Relaxed structures: P63/mmc Mg(0001) on Fm-3m YH2(111)

4 cells of Mg(0001) on 3 of YH2(111), with [2-1-10] along [1-21]; the film is strained by +1.2% and +1.2% in the plane and −0.5% along its normal. The learned potential PET-MAD placed the film on the substrate, for up to three pairs of terminations. DFT then relaxed up to 6 Å on each side of the interface, with the rest of the substrate held and the rest of the film rigid, and the same atoms of each slab alone.

The interface (H24Mg20Y12), relaxed in r2SCAN+rVV10:
56
Lattice="0 6.3584 0 -5.5065 -3.1792 0 0 0 38.4" pbc="T T F"
H -1.843 -1.057 7.589
H -3.678 2.122 7.589
H -0.007 2.123 7.589
Y -3.68 -0.005 8.518
Y -0.009 -0.005 8.518
Y -1.844 3.175 8.518
H -3.685 -2.123 9.199
H -1.85 1.056 9.199
H -0.014 4.236 9.199
H -3.68 -0.002 10.713
H -0.009 -0.002 10.713
H -1.844 3.178 10.713
Y -3.68 -2.123 11.485
Y -1.844 1.057 11.485
Y -0.009 4.236 11.485
H -1.843 -1.061 12.229
H -3.679 2.118 12.229
H -0.008 2.118 12.229
H -3.679 -2.121 13.737
H -1.844 1.058 13.734
H -0.008 4.237 13.719
Y -3.687 2.112 14.455
Y -0.009 2.128 14.455
Y -1.835 5.293 14.455
H -3.667 -0.01 15.251
H -0.004 0.01 15.251
H -1.853 3.171 15.251
H -3.683 2.115 16.703
H -0.011 2.124 16.703
H -1.838 5.296 16.703
Y -3.688 0.006 17.491
Y -1.835 3.184 17.494
Y -0.01 6.346 17.492
H -3.682 -2.118 17.819
H -1.846 1.061 17.857
H -0.008 4.238 18.113
Mg -0.01 4.234 20.259
Mg -5.5 -1.981 20.537
Mg -2.642 -0.624 20.541
Mg -2.892 2.576 20.536
Mg -3.688 1.006 23.06
Mg -0.959 2.663 23.067
Mg -3.679 4.225 23.112
Mg -0.888 5.828 23.063
Mg -2.757 -0.535 25.655
Mg -0.003 1.054 25.655
Mg -2.757 2.644 25.655
Mg -0.003 4.234 25.655
Mg -3.672 1.053 28.238
Mg -0.919 2.643 28.238
Mg -3.672 4.232 28.238
Mg -0.919 5.822 28.238
Mg -2.756 -0.537 30.839
Mg -0.003 1.053 30.839
Mg -2.756 2.642 30.839
Mg -0.003 4.232 30.839

The strained slab of P63/mmc Mg(0001) alone (Mg20), relaxed in r2SCAN+rVV10:
20
Lattice="0 6.3584 0 -5.5065 -3.1792 0 0 0 24" pbc="T T F"
Mg -2.764 -0.535 6.819
Mg -0.009 1.055 6.819
Mg -2.765 2.643 6.82
Mg -0.012 4.234 6.818
Mg -3.677 -2.121 9.421
Mg -0.925 -0.53 9.419
Mg -3.679 1.058 9.42
Mg -0.925 2.648 9.42
Mg -2.764 -0.537 11.998
Mg -0.011 1.052 11.998
Mg -2.764 2.642 11.998
Mg -0.011 4.231 11.998
Mg -3.68 1.051 14.58
Mg -0.927 2.641 14.58
Mg -3.68 4.231 14.58
Mg -0.927 5.82 14.58
Mg -2.763 -0.539 17.182
Mg -0.01 1.051 17.182
Mg -2.763 2.64 17.182
Mg -0.01 4.23 17.182
